Relaxed structures from a DFT study of these cases:
- rock-salt MgO with 3 Be for Mg in 16 formula units; lowest arrangement found, stress-free
- wurtzite MgO with 3 Be for Mg in 16 formula units; lowest arrangement found, stress-free
- wurtzite BeO; stress-free

They can include metastable forms, forms that only their symmetry keeps from distorting, and reference structures, such as a clean host or a free molecule. Many lattices were held, and may come from another functional. Learned potentials proposed many of the starting structures, and made any amorphous part.

A crystal, started in the rock salt structure (Be3Mg13O16), loosely relaxed in PBEsol with the lattice free:
{"group": "R3m", "cell": {"a": 11.789, "c": 7.326}, "sites": [["Be", "9b", 0.168, 0.336, 0.165], ["Mg", "3a", 0, 0, 0.7446], ["Mg", "9b", 0.084, 0.168, 0.4108], ["Mg", "9b", 0.1641, 0.0821, 0.0757], ["Mg", "18c", 0.0052, 0.2558, 0.757], ["O", "3a", 0, 0, 0.2473], ["O", "9b", 0.0815, 0.163, 0.9013], ["O", "9b", 0.1669, 0.3339, 0.5816], ["O", "9b", 0.1761, 0.0881, 0.5657], ["O", "18c", 0.0198, 0.2608, 0.2305]]}

A crystal, started in the rock salt structure (Be3Mg13O16), loosely relaxed in PBEsol with the lattice free:
{"group": "R3m", "cell": {"a": 11.885, "c": 7.209}, "sites": [["Be", "9b", 0.1949, 0.3897, 0.3101], ["Mg", "3a", 0, 0, 0.9969], ["Mg", "9b", 0.0865, 0.173, 0.6638], ["Mg", "9b", 0.1632, 0.0816, 0.3275], ["Mg", "18c", 0.0035, 0.2543, 0.0095], ["O", "3a", 0, 0, 0.503], ["O", "9b", 0.0806, 0.1613, 0.1597], ["O", "9b", 0.1671, 0.3342, 0.8365], ["O", "9b", 0.1766, 0.0883, 0.8231], ["O", "18c", 0.093, 0.4092, 0.1925]]}

A crystal, started in the rock salt structure (Be3Mg13O16), loosely relaxed in PBEsol with the lattice free:
{"group": "Cm", "cell": {"a": 8.438, "b": 11.692, "c": 7.206, "beta": 124.44}, "sites": [["Be", "2a", 0.0815, 0, 0.5832], ["Be", "2a", 0.092, 0.5, 0.608], ["Be", "2a", 0.3473, 0.5, 0.1132], ["Mg", "2a", 0.2543, 0, 0.0154], ["Mg", "4b", 0.1147, 0.3801, 0.2436], ["Mg", "4b", 0.1316, 0.1274, 0.2525], ["Mg", "4b", 0.2418, 0.2564, 0.9849], ["Mg", "4b", 0.3705, 0.3741, 0.7418], ["Mg", "4b", 0.3814, 0.122, 0.7485], ["Mg", "4b", 0.4882, 0.2518, 0.4788], ["O", "2a", 0.2184, 0.5, 0.5058], ["O", "2a", 0.222, 0, 0.5015], ["O", "2a", 0.4839, 0.5, 0.009], ["O", "2a", 0.4839, 0, 0.995], ["O", "4b", 0.1082, 0.1151, 0.7264], ["O", "4b", 0.1097, 0.3783, 0.7224], ["O", "4b", 0.2442, 0.2509, 0.491], ["O", "4b", 0.3567, 0.1346, 0.225], ["O", "4b", 0.3628, 0.3822, 0.229], ["O", "4b", 0.491, 0.25, 0.984]]}

A crystal, started in the rock salt structure (Be3Mg13O16), loosely relaxed in PBEsol with the lattice free:
{"group": "Cm", "cell": {"a": 8.433, "b": 11.693, "c": 7.266, "beta": 125.21}, "sites": [["Be", "2a", 0.2404, 0, 0.8894], ["Be", "2a", 0.407, 0, 0.3897], ["Be", "2a", 0.4192, 0.5, 0.4222], ["Mg", "2a", 0.2446, 0.5, 0.9852], ["Mg", "4b", 0.0123, 0.2481, 0.5201], ["Mg", "4b", 0.1204, 0.3752, 0.2565], ["Mg", "4b", 0.1235, 0.1232, 0.252], ["Mg", "4b", 0.2579, 0.2429, 0.0139], ["Mg", "4b", 0.3781, 0.3793, 0.7568], ["Mg", "4b", 0.3861, 0.1264, 0.7454], ["O", "2a", 0.2745, 0.5, 0.4967], ["O", "2a", 0.2829, 0, 0.494], ["O", "2a", 0.4792, 0, 0.99], ["O", "2a", 0.4937, 0.5, 0.0041], ["O", "4b", 0.0096, 0.25, 0.0153], ["O", "4b", 0.1405, 0.365, 0.7752], ["O", "4b", 0.1428, 0.1171, 0.7685], ["O", "4b", 0.2552, 0.251, 0.5082], ["O", "4b", 0.3844, 0.3849, 0.2739], ["O", "4b", 0.3889, 0.1216, 0.2757]]}

A crystal, started in the rock salt structure (Be3Mg13O16), relaxed in PBEsol with the lattice free:
{"group": "Cm", "cell": {"a": 8.376, "b": 11.799, "c": 7.264, "beta": 124.91}, "sites": [["Be", "2a", 0.2563, 0, 0.4113], ["Be", "4b", 0.4144, 0.2527, 0.9098], ["Mg", "2a", 0.0011, 0, 0.0002], ["Mg", "2a", 0.0039, 0.5, 0.005], ["Mg", "2a", 0.249, 0.5, 0.4994], ["Mg", "4b", 0.1146, 0.3741, 0.7498], ["Mg", "4b", 0.1247, 0.1225, 0.7419], ["Mg", "4b", 0.2446, 0.2471, 0.4817], ["Mg", "4b", 0.3771, 0.3775, 0.2504], ["Mg", "4b", 0.3781, 0.1316, 0.2359], ["O", "2a", 0.2488, 0.5, 0.9959], ["O", "2a", 0.2506, 0, 0.9967], ["O", "2a", 0.4864, 0, 0.5027], ["O", "2a", 0.4946, 0.5, 0.5055], ["O", "4b", 0.0011, 0.2497, 0.4959], ["O", "4b", 0.133, 0.3779, 0.2615], ["O", "4b", 0.1461, 0.1108, 0.2731], ["O", "4b", 0.2775, 0.2534, 0.995], ["O", "4b", 0.3818, 0.3684, 0.7649], ["O", "4b", 0.3874, 0.141, 0.7734]]}

A crystal, started in the rock salt structure (Be3Mg13O16), relaxed in r2SCAN+rVV10 with the lattice free:
{"group": "Cm", "cell": {"a": 8.334, "b": 11.738, "c": 7.228, "beta": 124.9}, "sites": [["Be", "2a", 0.2562, 0, 0.4099], ["Be", "4b", 0.413, 0.2526, 0.9085], ["Mg", "2a", 0.001, 0, 0], ["Mg", "2a", 0.0042, 0.5, 0.0054], ["Mg", "2a", 0.2491, 0.5, 0.4998], ["Mg", "4b", 0.1147, 0.3743, 0.7501], ["Mg", "4b", 0.1247, 0.1223, 0.7422], ["Mg", "4b", 0.2447, 0.2471, 0.4817], ["Mg", "4b", 0.3774, 0.3775, 0.2509], ["Mg", "4b", 0.3786, 0.1317, 0.2363], ["O", "2a", 0.249, 0.5, 0.9963], ["O", "2a", 0.2508, 0, 0.997], ["O", "2a", 0.4869, 0, 0.5025], ["O", "2a", 0.4945, 0.5, 0.5057], ["O", "4b", 0.0013, 0.2497, 0.4962], ["O", "4b", 0.1333, 0.378, 0.2619], ["O", "4b", 0.1462, 0.1109, 0.273], ["O", "4b", 0.2774, 0.2533, 0.995], ["O", "4b", 0.3813, 0.3686, 0.7644], ["O", "4b", 0.3873, 0.1409, 0.7732]]}

A crystal, started in the rock salt structure (Be3Mg13O16), relaxed in LDA with the lattice free:
{"group": "Cm", "cell": {"a": 8.273, "b": 11.658, "c": 7.174, "beta": 124.94}, "sites": [["Be", "2a", 0.2551, 0, 0.4135], ["Be", "4b", 0.417, 0.2522, 0.9126], ["Mg", "2a", 0.001, 0, 0], ["Mg", "2a", 0.0034, 0.5, 0.0038], ["Mg", "2a", 0.249, 0.5, 0.4995], ["Mg", "4b", 0.1153, 0.3741, 0.7496], ["Mg", "4b", 0.1249, 0.1227, 0.7423], ["Mg", "4b", 0.2449, 0.2472, 0.4825], ["Mg", "4b", 0.377, 0.3772, 0.2499], ["Mg", "4b", 0.3777, 0.1312, 0.2365], ["O", "2a", 0.2489, 0.5, 0.9955], ["O", "2a", 0.2503, 0, 0.9966], ["O", "2a", 0.4862, 0, 0.5017], ["O", "2a", 0.4952, 0.5, 0.5048], ["O", "4b", 0.0012, 0.2498, 0.4961], ["O", "4b", 0.1324, 0.3777, 0.2602], ["O", "4b", 0.1451, 0.1112, 0.2724], ["O", "4b", 0.2768, 0.2531, 0.9949], ["O", "4b", 0.3816, 0.3683, 0.7643], ["O", "4b", 0.3873, 0.1405, 0.7727]]}

A crystal, started in the wurtzite structure (3 Be, 13 Mg and 16 O atoms), loosely relaxed in PBEsol with the lattice free:
32
Lattice="6.7026 -0.0009 -0.004 -0.0039 5.7493 4.2742 -0.0022 -5.7533 4.2784" pbc="T T T"
O 1.454 -1.082 1.674
O 0.015 2.124 1.828
Mg 3.257 -1.877 1.921
O 5.183 -1.069 1.9
Mg 1.583 0.861 1.899
Mg 5.083 0.97 1.889
O 3.307 1.842 1.875
Be 0.123 -1.856 2.18
O 6.675 3.817 3.726
O 0.23 -1.751 3.818
O 1.628 -4.811 3.966
O 5.057 -4.758 4.011
Mg 3.3 -3.818 4.024
O 3.159 -1.776 4.042
Mg 5.105 -0.992 4.026
O 1.619 0.723 4.046
O 5.056 0.963 4.015
Mg 3.312 1.845 4.024
O 3.337 3.84 3.964
Mg 1.597 4.746 3.985
Mg 0.042 -3.681 4.053
Mg 0.021 1.959 4.071
Mg 5.072 4.752 4.088
Be 1.573 -0.986 4.354
O 1.464 -1.071 6.052
O 5.194 -1.076 6.076
O 0.009 2.18 6.15
Mg 3.331 -1.922 6.151
Mg 1.595 0.945 6.175
Mg 5.085 0.974 6.168
O 3.328 1.888 6.152
Be 6.659 -1.941 6.409

A crystal, started in the wurtzite structure (Be3Mg13O16), relaxed in PBEsol with the lattice free:
{"group": "Pm", "cell": {"a": 7.144, "b": 6.725, "c": 7.157, "beta": 106.4}, "sites": [["Be", "1b", 0.0849, 0.5, 0.4342], ["Be", "1b", 0.1639, 0.5, 0.8384], ["Be", "1b", 0.6834, 0.5, 0.3261], ["Mg", "1a", 0.0584, 0, 0.3869], ["Mg", "1a", 0.1343, 0, 0.8071], ["Mg", "1a", 0.5587, 0, 0.8839], ["Mg", "1a", 0.6406, 0, 0.307], ["Mg", "1b", 0.5452, 0.5, 0.8914], ["Mg", "2c", 0.3102, 0.2644, 0.1456], ["Mg", "2c", 0.3892, 0.262, 0.5557], ["Mg", "2c", 0.8162, 0.2657, 0.6318], ["Mg", "2c", 0.8875, 0.2695, 0.0622], ["O", "1a", 0.3062, 0, 0.6293], ["O", "1a", 0.381, 0, 0.061], ["O", "1a", 0.8154, 0, 0.1326], ["O", "1a", 0.884, 0, 0.5561], ["O", "1b", 0.2697, 0.5, 0.6462], ["O", "1b", 0.3512, 0.5, 0.0219], ["O", "1b", 0.7577, 0.5, 0.1341], ["O", "1b", 0.8883, 0.5, 0.5046], ["O", "2c", 0.0545, 0.2786, 0.8758], ["O", "2c", 0.1311, 0.2823, 0.3176], ["O", "2c", 0.5643, 0.2808, 0.3756], ["O", "2c", 0.634, 0.2563, 0.7945]]}

A crystal, started in the wurtzite structure (Be3Mg13O16), loosely relaxed in r2SCAN+rVV10 with the lattice free:
{"group": "Pm", "cell": {"a": 7.109, "b": 6.696, "c": 7.122, "beta": 106.52}, "sites": [["Be", "1b", 0.0849, 0.5, 0.4349], ["Be", "1b", 0.1649, 0.5, 0.8397], ["Be", "1b", 0.6844, 0.5, 0.3256], ["Mg", "1a", 0.058, 0, 0.3865], ["Mg", "1a", 0.1341, 0, 0.8069], ["Mg", "1a", 0.5583, 0, 0.8838], ["Mg", "1a", 0.6403, 0, 0.3067], ["Mg", "1b", 0.5447, 0.5, 0.8906], ["Mg", "2c", 0.3097, 0.2639, 0.1454], ["Mg", "2c", 0.3893, 0.2615, 0.5554], ["Mg", "2c", 0.8157, 0.2652, 0.6317], ["Mg", "2c", 0.8869, 0.2691, 0.0615], ["O", "1a", 0.3062, 0, 0.6296], ["O", "1a", 0.3809, 0, 0.0606], ["O", "1a", 0.8147, 0, 0.1325], ["O", "1a", 0.8841, 0, 0.556], ["O", "1b", 0.2717, 0.5, 0.6465], ["O", "1b", 0.3521, 0.5, 0.0231], ["O", "1b", 0.758, 0.5, 0.1337], ["O", "1b", 0.8886, 0.5, 0.5055], ["O", "2c", 0.0545, 0.2779, 0.8761], ["O", "2c", 0.1311, 0.2814, 0.3172], ["O", "2c", 0.564, 0.2796, 0.3759], ["O", "2c", 0.6343, 0.2562, 0.7948]]}

A crystal, started in the wurtzite structure (Be3Mg13O16), loosely relaxed in LDA with the lattice free:
{"group": "Pm", "cell": {"a": 7.065, "b": 6.661, "c": 7.078, "beta": 106.71}, "sites": [["Be", "1b", 0.0847, 0.5, 0.4336], ["Be", "1b", 0.164, 0.5, 0.8381], ["Be", "1b", 0.6826, 0.5, 0.3259], ["Mg", "1a", 0.058, 0, 0.3864], ["Mg", "1a", 0.1342, 0, 0.807], ["Mg", "1a", 0.5586, 0, 0.8841], ["Mg", "1a", 0.6401, 0, 0.3068], ["Mg", "1b", 0.5445, 0.5, 0.8905], ["Mg", "2c", 0.3091, 0.2641, 0.145], ["Mg", "2c", 0.3893, 0.2618, 0.5554], ["Mg", "2c", 0.816, 0.2656, 0.6315], ["Mg", "2c", 0.8868, 0.2694, 0.0614], ["O", "1a", 0.3065, 0, 0.6297], ["O", "1a", 0.3811, 0, 0.0611], ["O", "1a", 0.815, 0, 0.1326], ["O", "1a", 0.8842, 0, 0.5562], ["O", "1b", 0.2709, 0.5, 0.6468], ["O", "1b", 0.3523, 0.5, 0.0231], ["O", "1b", 0.7582, 0.5, 0.1346], ["O", "1b", 0.889, 0.5, 0.5055], ["O", "2c", 0.0552, 0.2783, 0.8764], ["O", "2c", 0.1309, 0.2822, 0.3176], ["O", "2c", 0.5643, 0.2807, 0.376], ["O", "2c", 0.6349, 0.2562, 0.795]]}
